Relaxed structures from a DFT study of Pb on Ta's site at the coherent twin boundary on (112) in Ta (Im-3m)

They can include metastable forms and reference structures, such as a clean host or a free molecule. Learned potentials proposed many of the starting structures, and made any amorphous part.

A guest at one site (PbTa155), relaxed in r2SCAN with the slip held:
156
Lattice="0 -9.348 0 8.5867 4.674 0 0 0 35.1495" pbc="T T T"
Ta 0.501 -7.011 0.64
Ta 0.502 -2.337 0.633
Ta 3.362 -2.337 0.641
Ta 6.218 -2.337 0.647
Ta 6.223 2.337 0.644
Ta 3.36 -7.011 0.651
Ta 2.412 -4.676 1.988
Ta 5.276 -4.681 2.002
Ta 8.14 -4.68 1.981
Ta 2.412 0.002 1.988
Ta 5.276 0.007 2.002
Ta 8.14 0.006 1.981
Ta 1.453 -7.011 3.342
Ta 1.454 -2.337 3.324
Ta 4.315 -2.337 3.343
Ta 7.169 -2.337 3.305
Ta 4.324 2.337 3.344
Ta 7.178 2.337 3.339
Ta 0.49 -4.663 4.675
Ta 3.354 -4.687 4.704
Ta 6.219 -4.683 4.7
Ta 0.49 -0.011 4.675
Ta 3.354 0.013 4.704
Ta 6.219 0.009 4.7
Ta 8.078 -2.337 5.928
Ta 2.402 -7.011 6.047
Ta 2.411 -2.337 5.999
Ta 5.261 -2.337 6.047
Ta 8.108 2.337 6.046
Ta 5.229 2.337 6.063
Ta 1.457 -4.597 7.308
Ta 1.457 -0.077 7.308
Ta 4.289 -4.671 7.385
Ta 7.145 -4.688 7.352
Ta 4.289 -0.003 7.385
Ta 7.145 0.014 7.352
Pb 0.547 -7.011 8.704
Ta 3.519 -7.011 8.821
Ta 0.568 -2.337 8.768
Ta 3.384 -2.337 8.754
Ta 6.202 -2.337 8.76
Ta 6.342 2.337 8.782
Ta 2.058 -4.668 10.132
Ta 4.887 -4.669 10.136
Ta 7.722 -4.677 10.137
Ta 2.058 -0.006 10.132
Ta 4.887 -0.004 10.136
Ta 7.722 0.003 10.137
Ta 0.008 -2.337 11.531
Ta 2.878 -2.337 11.538
Ta 5.751 -2.337 11.531
Ta 5.749 2.337 11.533
Ta 0.027 -7.011 11.586
Ta 2.923 -7.011 11.582
Ta 0.97 -4.679 12.838
Ta 3.832 -4.663 12.844
Ta 6.705 -4.672 12.842
Ta 0.97 0.005 12.838
Ta 3.832 -0.011 12.844
Ta 6.705 -0.002 12.842
Ta 1.929 -7.011 14.204
Ta 1.926 -2.337 14.195
Ta 4.791 -2.337 14.199
Ta 7.655 -2.337 14.23
Ta 4.803 2.337 14.195
Ta 7.656 2.337 14.195
Ta 0.028 -4.671 15.546
Ta 2.888 -4.67 15.546
Ta 5.752 -4.674 15.54
Ta 0.028 -0.002 15.546
Ta 2.888 -0.004 15.546
Ta 5.752 0 15.54
Ta 0.98 -7.011 16.891
Ta 3.84 -7.011 16.886
Ta 0.971 -2.337 16.895
Ta 3.833 -2.337 16.894
Ta 6.697 -2.337 16.894
Ta 6.696 2.337 16.888
Ta 1.923 -4.672 18.243
Ta 4.785 -4.673 18.242
Ta 7.647 -4.676 18.244
Ta 1.923 -0.002 18.243
Ta 4.785 -0.001 18.242
Ta 7.647 0.002 18.244
Ta 0.01 -7.011 19.59
Ta 2.871 -7.011 19.586
Ta 0.005 -2.337 19.592
Ta 2.871 -2.337 19.589
Ta 5.735 -2.337 19.586
Ta 5.731 2.337 19.59
Ta 0.96 -4.673 20.937
Ta 3.822 -4.674 20.936
Ta 6.685 -4.674 20.935
Ta 0.96 -0.001 20.937
Ta 3.822 0 20.936
Ta 6.685 0 20.935
Ta 1.918 -7.011 22.283
Ta 1.919 -2.337 22.285
Ta 4.782 -2.337 22.283
Ta 7.644 -2.337 22.284
Ta 4.779 2.337 22.286
Ta 7.641 2.337 22.287
Ta 0.022 -4.674 23.637
Ta 2.884 -4.675 23.636
Ta 5.746 -4.674 23.637
Ta 0.022 0 23.637
Ta 2.884 0.001 23.636
Ta 5.746 0 23.637
Ta 0.974 -7.011 24.942
Ta 3.835 -7.011 24.942
Ta 0.974 -2.337 24.941
Ta 3.837 -2.337 24.941
Ta 6.698 -2.337 24.942
Ta 6.698 2.337 24.942
Ta 1.831 -4.675 26.342
Ta 4.694 -4.674 26.344
Ta 7.556 -4.674 26.343
Ta 1.831 0.001 26.342
Ta 4.694 0 26.344
Ta 7.556 0 26.343
Ta 0.405 -7.011 27.689
Ta 3.267 -7.011 27.689
Ta 0.407 -2.337 27.688
Ta 3.269 -2.337 27.691
Ta 6.131 -2.337 27.691
Ta 6.13 2.337 27.69
Ta 2.415 -4.674 29.088
Ta 5.276 -4.673 29.091
Ta 8.138 -4.674 29.088
Ta 2.415 0 29.088
Ta 5.276 -0.001 29.091
Ta 8.138 0 29.088
Ta 1.467 -7.011 30.392
Ta 1.466 -2.337 30.394
Ta 4.329 -2.337 30.398
Ta 7.191 -2.337 30.396
Ta 4.329 2.337 30.395
Ta 7.19 2.337 30.392
Ta 0.501 -4.674 31.744
Ta 3.364 -4.674 31.75
Ta 6.227 -4.674 31.749
Ta 0.501 0 31.744
Ta 3.364 0 31.75
Ta 6.227 0 31.749
Ta 2.406 -7.011 33.096
Ta 2.406 -2.337 33.094
Ta 5.267 -2.337 33.101
Ta 8.131 -2.337 33.093
Ta 5.268 2.337 33.095
Ta 8.129 2.337 33.089
Ta 1.452 -4.675 34.438
Ta 4.314 -4.676 34.447
Ta 7.175 -4.675 34.441
Ta 1.452 0.001 34.438
Ta 4.314 0.002 34.447
Ta 7.175 0.001 34.441

A guest at one site (PbTa155), relaxed in r2SCAN with the slip held:
156
Lattice="0 -9.348 0 8.5867 4.674 0 0 0 35.1495" pbc="T T T"
Ta 0.492 -7.003 0.629
Ta 3.35 -7.01 0.634
Ta 0.492 -2.345 0.629
Ta 3.35 -2.338 0.634
Ta 6.214 -2.331 0.65
Ta 6.214 2.331 0.65
Ta 8.118 -4.674 1.945
Ta 2.403 -4.674 1.967
Ta 5.262 -4.674 1.987
Ta 2.41 0 1.993
Ta 5.281 0 1.987
Ta 8.128 0 1.996
Ta 1.456 -6.997 3.324
Ta 1.456 -2.351 3.324
Ta 4.319 -2.329 3.346
Ta 4.319 2.329 3.346
Ta 7.187 -2.339 3.353
Ta 7.187 2.339 3.353
Ta 0.471 0 4.543
Ta 0.505 -4.674 4.7
Ta 3.399 -4.674 4.651
Ta 6.247 -4.674 4.7
Ta 3.377 0 4.677
Ta 6.206 0 4.698
Ta 2.45 -6.921 5.983
Ta 2.45 -2.427 5.983
Ta 8.132 -2.332 6.038
Ta 8.132 2.332 6.038
Ta 5.281 -2.35 6.059
Ta 5.281 2.35 6.059
Pb 1.48 0 7.298
Ta 1.447 -4.674 7.368
Ta 4.285 -4.674 7.368
Ta 7.126 -4.674 7.387
Ta 4.423 0 7.359
Ta 7.214 0 7.368
Ta 0.575 -6.96 8.809
Ta 3.462 -6.995 8.783
Ta 0.575 -2.388 8.809
Ta 3.462 -2.353 8.783
Ta 6.318 -2.346 8.778
Ta 6.318 2.346 8.778
Ta 2.003 -4.674 10.127
Ta 4.85 -4.674 10.149
Ta 4.869 0 10.105
Ta 7.738 0 10.134
Ta 7.644 -4.674 10.212
Ta 1.97 0 10.202
Ta 2.846 -7.024 11.527
Ta 2.846 -2.324 11.527
Ta 5.707 -2.343 11.535
Ta 8.579 -2.34 11.533
Ta 5.707 2.343 11.535
Ta 8.579 2.34 11.533
Ta 0.941 -4.674 12.849
Ta 3.797 -4.674 12.85
Ta 3.827 0 12.821
Ta 6.679 0 12.843
Ta 6.654 -4.674 12.872
Ta 0.953 0 12.852
Ta 1.928 -7.009 14.196
Ta 1.928 -2.339 14.196
Ta 4.784 -2.335 14.199
Ta 7.649 -2.33 14.197
Ta 4.784 2.335 14.199
Ta 7.649 2.33 14.197
Ta 5.747 -4.674 15.545
Ta 0.028 0 15.542
Ta 2.893 0 15.54
Ta 5.747 0 15.544
Ta 0.019 -4.674 15.553
Ta 2.884 -4.674 15.551
Ta 0.983 -7.011 16.894
Ta 3.843 -7.012 16.896
Ta 0.983 -2.337 16.894
Ta 3.843 -2.336 16.896
Ta 6.707 -2.338 16.896
Ta 6.707 2.338 16.896
Ta 1.934 -4.674 18.24
Ta 4.8 -4.674 18.24
Ta 7.662 -4.674 18.244
Ta 1.935 0 18.239
Ta 4.796 0 18.243
Ta 7.657 0 18.247
Ta 0.025 -7.011 19.59
Ta 2.887 -7.011 19.588
Ta 0.025 -2.337 19.59
Ta 2.887 -2.337 19.588
Ta 5.75 -2.336 19.589
Ta 5.75 2.336 19.589
Ta 0.98 -4.674 20.938
Ta 3.842 -4.674 20.936
Ta 6.704 -4.674 20.936
Ta 0.979 0 20.937
Ta 3.842 0 20.938
Ta 6.704 0 20.939
Ta 1.938 -7.011 22.284
Ta 1.938 -2.337 22.284
Ta 4.801 -2.337 22.285
Ta 7.662 -2.337 22.286
Ta 4.801 2.337 22.285
Ta 7.662 2.337 22.286
Ta 0.04 -4.674 23.637
Ta 2.903 -4.674 23.635
Ta 5.765 -4.674 23.636
Ta 0.041 0 23.637
Ta 2.903 0 23.635
Ta 5.765 0 23.638
Ta 0.99 -7.01 24.942
Ta 3.853 -7.011 24.942
Ta 0.99 -2.338 24.942
Ta 3.853 -2.337 24.942
Ta 6.714 -2.338 24.944
Ta 6.714 2.338 24.944
Ta 1.84 -4.674 26.342
Ta 4.703 -4.674 26.343
Ta 7.567 -4.674 26.343
Ta 1.84 0 26.338
Ta 4.702 0 26.343
Ta 7.563 0 26.342
Ta 0.397 -7.011 27.687
Ta 3.259 -7.012 27.686
Ta 0.397 -2.337 27.687
Ta 3.259 -2.336 27.686
Ta 6.121 -2.338 27.689
Ta 6.121 2.338 27.689
Ta 2.4 -4.674 29.088
Ta 5.263 -4.674 29.092
Ta 8.123 -4.674 29.093
Ta 2.4 0 29.085
Ta 5.262 0 29.089
Ta 8.126 0 29.088
Ta 1.448 -7.011 30.391
Ta 1.448 -2.337 30.391
Ta 4.311 -2.335 30.395
Ta 7.172 -2.337 30.397
Ta 4.311 2.335 30.395
Ta 7.172 2.337 30.397
Ta 0.481 -4.674 31.742
Ta 3.346 -4.674 31.743
Ta 0.485 0 31.742
Ta 3.346 0 31.745
Ta 6.205 0 31.745
Ta 6.209 -4.674 31.751
Ta 2.386 -7.01 33.086
Ta 2.386 -2.338 33.086
Ta 5.248 -2.335 33.094
Ta 8.111 -2.337 33.091
Ta 5.248 2.335 33.094
Ta 8.111 2.337 33.091
Ta 1.435 -4.674 34.432
Ta 4.296 -4.674 34.436
Ta 1.439 0 34.44
Ta 7.155 0 34.446
Ta 7.155 -4.674 34.452
Ta 4.298 0 34.451

A guest at one site (PbTa155), relaxed in r2SCAN with the slip held:
156
Lattice="0 -9.348 0 8.5867 4.674 0 0 0 35.1495" pbc="T T T"
Ta 0.489 -7.011 0.604
Ta 3.362 -7.011 0.646
Ta 0.495 -2.337 0.644
Ta 3.355 -2.337 0.63
Ta 6.216 -2.337 0.647
Ta 6.228 2.337 0.632
Ta 2.404 -4.666 1.986
Ta 5.267 -4.684 2
Ta 8.138 -4.671 1.996
Ta 2.404 -0.008 1.986
Ta 5.267 0.01 2
Ta 8.138 -0.003 1.996
Ta 1.425 -7.011 3.234
Ta 1.441 -2.337 3.349
Ta 4.336 -2.337 3.302
Ta 4.326 2.337 3.331
Ta 7.155 2.337 3.328
Ta 7.187 -2.337 3.35
Ta 3.401 -4.595 4.649
Ta 3.401 -0.079 4.649
Ta 0.487 -4.67 4.679
Ta 6.235 -4.67 4.7
Ta 0.487 -0.004 4.679
Ta 6.235 -0.004 4.7
Ta 2.388 -2.337 6.049
Ta 8.154 2.337 6.042
Pb 2.405 -7.011 6.056
Ta 5.212 -2.337 6.058
Ta 8.021 -2.337 6.062
Ta 5.357 2.337 6.054
Ta 4.286 -4.684 7.386
Ta 7.146 -4.672 7.371
Ta 1.395 -4.588 7.4
Ta 1.395 -0.086 7.4
Ta 4.286 0.01 7.386
Ta 7.146 -0.002 7.371
Ta 0.562 -7.011 8.781
Ta 0.565 -2.337 8.822
Ta 3.449 -2.337 8.771
Ta 6.333 -2.337 8.787
Ta 6.304 2.337 8.777
Ta 3.491 -7.011 8.882
Ta 2.028 -4.678 10.132
Ta 4.894 -4.668 10.122
Ta 7.755 -4.677 10.13
Ta 2.028 0.004 10.132
Ta 4.894 -0.006 10.122
Ta 7.755 0.003 10.13
Ta 0.015 -7.011 11.522
Ta 2.874 -2.337 11.532
Ta 5.738 -2.337 11.533
Ta 5.736 2.337 11.531
Ta 2.883 -7.011 11.561
Ta 0.015 -2.337 11.558
Ta 0.969 -4.675 12.843
Ta 3.835 -4.67 12.841
Ta 6.692 -4.672 12.842
Ta 0.969 0.001 12.843
Ta 3.835 -0.004 12.841
Ta 6.692 -0.002 12.842
Ta 1.935 -7.011 14.194
Ta 1.933 -2.337 14.196
Ta 4.795 -2.337 14.194
Ta 7.659 -2.337 14.191
Ta 4.796 2.337 14.195
Ta 7.654 2.337 14.194
Ta 0.024 -4.675 15.544
Ta 2.887 -4.673 15.545
Ta 5.749 -4.672 15.543
Ta 0.024 0.001 15.544
Ta 2.887 -0.001 15.545
Ta 5.749 -0.002 15.543
Ta 0.977 -7.011 16.89
Ta 3.838 -7.011 16.893
Ta 0.977 -2.337 16.892
Ta 3.838 -2.337 16.889
Ta 6.703 -2.337 16.891
Ta 6.7 2.337 16.889
Ta 1.924 -4.674 18.238
Ta 4.787 -4.673 18.237
Ta 7.649 -4.674 18.237
Ta 1.924 0 18.238
Ta 4.787 0 18.237
Ta 7.649 0 18.237
Ta 0.009 -7.011 19.584
Ta 2.871 -7.011 19.587
Ta 0.009 -2.337 19.586
Ta 2.871 -2.337 19.588
Ta 5.734 -2.337 19.586
Ta 5.733 2.337 19.586
Ta 0.963 -4.674 20.933
Ta 3.825 -4.674 20.935
Ta 6.687 -4.674 20.934
Ta 0.963 0 20.933
Ta 3.825 0 20.935
Ta 6.687 0 20.934
Ta 1.921 -7.011 22.281
Ta 1.921 -2.337 22.28
Ta 4.784 -2.337 22.28
Ta 7.646 -2.337 22.281
Ta 4.783 2.337 22.282
Ta 7.644 2.337 22.28
Ta 0.024 -4.674 23.633
Ta 2.886 -4.674 23.634
Ta 5.749 -4.674 23.634
Ta 0.024 0 23.633
Ta 2.886 0 23.634
Ta 5.749 0 23.634
Ta 0.974 -7.011 24.938
Ta 3.836 -7.011 24.939
Ta 0.975 -2.337 24.938
Ta 3.838 -2.337 24.939
Ta 6.698 -2.337 24.939
Ta 6.7 2.337 24.94
Ta 1.832 -4.674 26.338
Ta 4.694 -4.675 26.341
Ta 7.557 -4.674 26.34
Ta 1.832 0 26.338
Ta 4.694 0.001 26.341
Ta 7.557 0 26.34
Ta 0.404 -7.011 27.688
Ta 3.266 -7.011 27.686
Ta 0.405 -2.337 27.684
Ta 3.267 -2.337 27.686
Ta 6.129 -2.337 27.687
Ta 6.129 2.337 27.686
Ta 2.413 -4.674 29.085
Ta 5.275 -4.674 29.088
Ta 8.137 -4.674 29.088
Ta 2.413 0 29.085
Ta 5.275 0 29.088
Ta 8.137 0 29.088
Ta 1.465 -7.011 30.39
Ta 1.462 -2.337 30.388
Ta 4.327 -2.337 30.391
Ta 7.189 -2.337 30.395
Ta 4.327 2.337 30.393
Ta 7.187 2.337 30.391
Ta 0.499 -4.674 31.74
Ta 3.362 -4.674 31.74
Ta 6.223 -4.675 31.744
Ta 0.499 0 31.74
Ta 3.362 0 31.74
Ta 6.223 0.001 31.744
Ta 2.406 -7.011 33.095
Ta 2.404 -2.337 33.087
Ta 5.263 -2.337 33.087
Ta 8.122 -2.337 33.097
Ta 5.265 2.337 33.098
Ta 8.124 2.337 33.094
Ta 1.448 -4.669 34.436
Ta 4.308 -4.674 34.438
Ta 7.171 -4.678 34.449
Ta 1.448 -0.005 34.436
Ta 4.308 0 34.438
Ta 7.171 0.004 34.449

A guest at one site (PbTa155), relaxed in r2SCAN with the slip held:
156
Lattice="0 -9.348 0 8.5867 4.674 0 0 0 35.1495" pbc="T T T"
Ta 0.488 -7.008 0.64
Ta 3.399 -6.929 0.598
Ta 3.399 -2.419 0.598
Ta 0.488 -2.34 0.64
Ta 6.233 -2.342 0.656
Ta 6.233 2.342 0.656
Ta 2.407 -4.674 2.005
Ta 5.228 -4.674 2.01
Ta 8.02 -4.674 2.005
Pb 2.406 0 2
Ta 5.38 0 1.998
Ta 8.176 0 2
Ta 1.41 -6.93 3.409
Ta 1.41 -2.418 3.409
Ta 4.32 -2.339 3.369
Ta 7.165 -2.334 3.355
Ta 4.32 2.339 3.369
Ta 7.165 2.334 3.355
Ta 3.365 -4.674 4.706
Ta 6.238 -4.674 4.724
Ta 0.483 0 4.72
Ta 6.209 0 4.71
Ta 0.471 -4.674 4.752
Ta 3.387 0 4.815
Ta 2.397 -7.006 6.071
Ta 2.397 -2.342 6.071
Ta 5.251 -2.339 6.06
Ta 8.118 -2.346 6.062
Ta 5.251 2.339 6.06
Ta 8.118 2.346 6.062
Ta 1.441 -4.674 7.391
Ta 4.303 -4.674 7.372
Ta 7.153 -4.674 7.383
Ta 1.444 0 7.367
Ta 4.31 0 7.409
Ta 7.169 0 7.373
Ta 0.583 -7.012 8.781
Ta 3.442 -7.01 8.783
Ta 0.583 -2.335 8.781
Ta 3.442 -2.338 8.783
Ta 6.308 -2.342 8.772
Ta 6.308 2.342 8.772
Ta 2.017 -4.674 10.134
Ta 4.88 -4.674 10.123
Ta 7.741 -4.674 10.124
Ta 2.016 0 10.12
Ta 4.884 0 10.132
Ta 7.743 0 10.123
Ta 0.011 -7.011 11.528
Ta 2.874 -7.013 11.531
Ta 0.011 -2.337 11.528
Ta 2.874 -2.335 11.531
Ta 5.736 -2.341 11.529
Ta 5.736 2.341 11.529
Ta 0.962 -4.674 12.835
Ta 3.825 -4.674 12.835
Ta 6.688 -4.674 12.836
Ta 0.964 0 12.832
Ta 3.827 0 12.836
Ta 6.687 0 12.83
Ta 1.928 -7.011 14.187
Ta 1.928 -2.337 14.187
Ta 4.79 -2.337 14.187
Ta 7.652 -2.337 14.186
Ta 4.79 2.337 14.187
Ta 7.652 2.337 14.186
Ta 0.023 -4.674 15.535
Ta 2.886 -4.674 15.536
Ta 5.748 -4.674 15.535
Ta 0.024 0 15.534
Ta 2.886 0 15.536
Ta 5.749 0 15.535
Ta 0.978 -7.012 16.882
Ta 3.84 -7.011 16.883
Ta 0.978 -2.336 16.882
Ta 3.84 -2.337 16.883
Ta 6.702 -2.337 16.882
Ta 6.702 2.337 16.882
Ta 1.926 -4.674 18.232
Ta 4.788 -4.674 18.231
Ta 7.651 -4.674 18.231
Ta 1.926 0 18.232
Ta 4.789 0 18.232
Ta 7.651 0 18.23
Ta 0.013 -7.011 19.58
Ta 2.875 -7.012 19.58
Ta 0.013 -2.337 19.58
Ta 2.875 -2.336 19.58
Ta 5.738 -2.337 19.58
Ta 5.738 2.337 19.58
Ta 0.968 -4.674 20.927
Ta 3.83 -4.674 20.927
Ta 6.692 -4.674 20.928
Ta 0.967 0 20.928
Ta 3.83 0 20.929
Ta 6.692 0 20.926
Ta 1.926 -7.011 22.276
Ta 1.926 -2.337 22.276
Ta 4.788 -2.337 22.275
Ta 7.65 -2.337 22.276
Ta 4.788 2.337 22.275
Ta 7.65 2.337 22.276
Ta 0.029 -4.674 23.628
Ta 2.891 -4.674 23.629
Ta 5.753 -4.674 23.628
Ta 0.028 0 23.63
Ta 2.891 0 23.628
Ta 5.754 0 23.627
Ta 0.978 -7.012 24.934
Ta 3.841 -7.012 24.933
Ta 0.978 -2.336 24.934
Ta 3.841 -2.336 24.933
Ta 6.703 -2.338 24.934
Ta 6.703 2.338 24.934
Ta 1.832 -4.674 26.334
Ta 4.694 -4.674 26.334
Ta 7.56 -4.674 26.34
Ta 1.837 0 26.334
Ta 4.697 0 26.336
Ta 7.557 0 26.333
Ta 0.405 -7.011 27.68
Ta 3.266 -7.012 27.679
Ta 0.405 -2.337 27.68
Ta 3.266 -2.336 27.679
Ta 6.129 -2.336 27.681
Ta 6.129 2.336 27.681
Ta 2.414 -4.674 29.08
Ta 5.275 -4.674 29.077
Ta 8.134 -4.674 29.09
Ta 2.415 0 29.085
Ta 5.276 0 29.088
Ta 8.138 0 29.085
Ta 1.464 -7.006 30.387
Ta 1.464 -2.342 30.387
Ta 4.325 -2.337 30.387
Ta 7.188 -2.334 30.396
Ta 4.325 2.337 30.387
Ta 7.188 2.334 30.396
Ta 0.495 -4.674 31.747
Ta 3.356 -4.674 31.734
Ta 6.217 -4.674 31.743
Ta 0.489 0 31.71
Ta 3.364 0 31.749
Ta 6.231 0 31.736
Ta 2.397 -7.004 33.091
Ta 2.397 -2.344 33.091
Ta 5.262 -2.329 33.101
Ta 8.131 -2.337 33.102
Ta 5.262 2.329 33.101
Ta 8.131 2.337 33.102
Ta 1.416 0 34.34
Ta 4.33 -4.674 34.407
Ta 7.18 -4.674 34.448
Ta 4.323 0 34.436
Ta 7.145 0 34.437
Ta 1.437 -4.674 34.456

A guest at one site (PbTa155), relaxed in r2SCAN with the slip held:
156
Lattice="0 -9.348 0 8.5867 4.674 0 0 0 35.1495" pbc="T T T"
Pb 0.495 -7.011 0.655
Ta 3.464 -7.011 0.653
Ta 0.495 -2.337 0.655
Ta 3.317 -2.337 0.659
Ta 6.113 -2.337 0.656
Ta 6.261 2.337 0.651
Ta 2.414 -4.668 2.015
Ta 5.256 -4.678 2.002
Ta 2.414 -0.006 2.015
Ta 5.256 0.004 2.002
Ta 8.089 -4.757 2.061
Ta 8.089 0.083 2.061
Ta 1.464 -2.337 3.354
Ta 4.338 -2.337 3.374
Ta 7.167 -2.337 3.368
Ta 4.308 2.337 3.362
Ta 7.157 2.337 3.404
Ta 1.481 -7.011 3.464
Ta 0.502 -4.668 4.719
Ta 3.356 -4.673 4.705
Ta 6.222 -4.666 4.706
Ta 0.502 -0.006 4.719
Ta 3.356 -0.001 4.705
Ta 6.222 -0.008 4.706
Ta 2.404 -7.011 6.1
Ta 2.396 -2.337 6.065
Ta 5.247 -2.337 6.074
Ta 8.115 -2.337 6.063
Ta 5.261 2.337 6.068
Ta 8.122 2.337 6.081
Ta 1.444 -4.67 7.382
Ta 4.308 -4.669 7.369
Ta 7.171 -4.673 7.378
Ta 1.444 -0.004 7.382
Ta 4.308 -0.005 7.369
Ta 7.171 -0.001 7.378
Ta 0.583 -7.011 8.774
Ta 3.451 -7.011 8.773
Ta 0.585 -2.337 8.781
Ta 3.449 -2.337 8.773
Ta 6.31 -2.337 8.769
Ta 6.313 2.337 8.783
Ta 2.017 -4.673 10.13
Ta 4.879 -4.672 10.123
Ta 7.741 -4.673 10.126
Ta 2.017 -0.001 10.13
Ta 4.879 -0.002 10.123
Ta 7.741 -0.001 10.126
Ta 0.013 -7.011 11.525
Ta 2.874 -7.011 11.526
Ta 0.01 -2.337 11.527
Ta 2.873 -2.337 11.527
Ta 5.736 -2.337 11.525
Ta 5.734 2.337 11.524
Ta 0.96 -4.675 12.833
Ta 3.822 -4.673 12.831
Ta 6.685 -4.674 12.832
Ta 0.96 0.001 12.833
Ta 3.822 -0.001 12.831
Ta 6.685 0 12.832
Ta 1.926 -7.011 14.185
Ta 1.926 -2.337 14.185
Ta 4.788 -2.337 14.185
Ta 7.65 -2.337 14.184
Ta 4.788 2.337 14.184
Ta 7.651 2.337 14.185
Ta 0.022 -4.674 15.533
Ta 2.885 -4.674 15.533
Ta 5.747 -4.673 15.532
Ta 0.022 0 15.533
Ta 2.885 0 15.533
Ta 5.747 -0.001 15.532
Ta 0.977 -7.011 16.88
Ta 3.839 -7.011 16.88
Ta 0.977 -2.337 16.881
Ta 3.84 -2.337 16.881
Ta 6.702 -2.337 16.881
Ta 6.701 2.337 16.88
Ta 1.926 -4.674 18.23
Ta 4.789 -4.674 18.229
Ta 7.651 -4.674 18.229
Ta 1.926 0 18.23
Ta 4.789 0 18.229
Ta 7.651 0 18.229
Ta 0.014 -7.011 19.578
Ta 2.876 -7.011 19.578
Ta 0.014 -2.337 19.578
Ta 2.876 -2.337 19.579
Ta 5.738 -2.337 19.578
Ta 5.738 2.337 19.578
Ta 0.968 -4.674 20.926
Ta 3.831 -4.675 20.926
Ta 6.693 -4.674 20.925
Ta 0.968 0 20.926
Ta 3.831 0.001 20.926
Ta 6.693 0 20.925
Ta 1.927 -7.011 22.274
Ta 1.927 -2.337 22.274
Ta 4.789 -2.337 22.275
Ta 7.651 -2.337 22.274
Ta 4.79 2.337 22.274
Ta 7.651 2.337 22.274
Ta 0.03 -4.675 23.626
Ta 2.893 -4.674 23.627
Ta 5.755 -4.675 23.628
Ta 0.03 0.001 23.626
Ta 2.893 0 23.627
Ta 5.755 0.001 23.628
Ta 0.978 -7.011 24.933
Ta 3.842 -7.011 24.934
Ta 0.981 -2.337 24.932
Ta 3.843 -2.337 24.935
Ta 6.704 -2.337 24.933
Ta 6.705 2.337 24.932
Ta 1.836 -4.675 26.333
Ta 4.698 -4.676 26.336
Ta 7.561 -4.675 26.329
Ta 1.836 0.001 26.333
Ta 4.698 0.002 26.336
Ta 7.561 0.001 26.329
Ta 0.408 -7.011 27.685
Ta 3.268 -7.011 27.69
Ta 0.406 -2.337 27.678
Ta 3.265 -2.337 27.676
Ta 6.126 -2.337 27.686
Ta 6.128 2.337 27.686
Ta 2.406 -4.675 29.08
Ta 5.27 -4.679 29.09
Ta 8.133 -4.678 29.077
Ta 2.406 0.001 29.08
Ta 5.27 0.005 29.09
Ta 8.133 0.004 29.077
Ta 1.462 -7.011 30.396
Ta 1.455 -2.337 30.378
Ta 4.317 -2.337 30.391
Ta 7.173 -2.337 30.359
Ta 4.331 2.337 30.385
Ta 7.182 2.337 30.394
Ta 0.489 -4.668 31.74
Ta 0.489 -0.006 31.74
Ta 3.356 -4.682 31.753
Ta 6.222 -4.675 31.753
Ta 3.356 0.008 31.753
Ta 6.222 0.001 31.753
Ta 8.097 -2.337 32.995
Ta 2.41 -7.011 33.091
Ta 2.42 -2.337 33.055
Ta 5.269 -2.337 33.096
Ta 5.239 2.337 33.085
Ta 8.113 2.337 33.104
Ta 7.164 -4.68 34.444
Ta 1.488 -4.591 34.397
Ta 1.488 -0.083 34.397
Ta 7.164 0.006 34.444
Ta 4.321 -4.67 34.456
Ta 4.321 -0.004 34.456
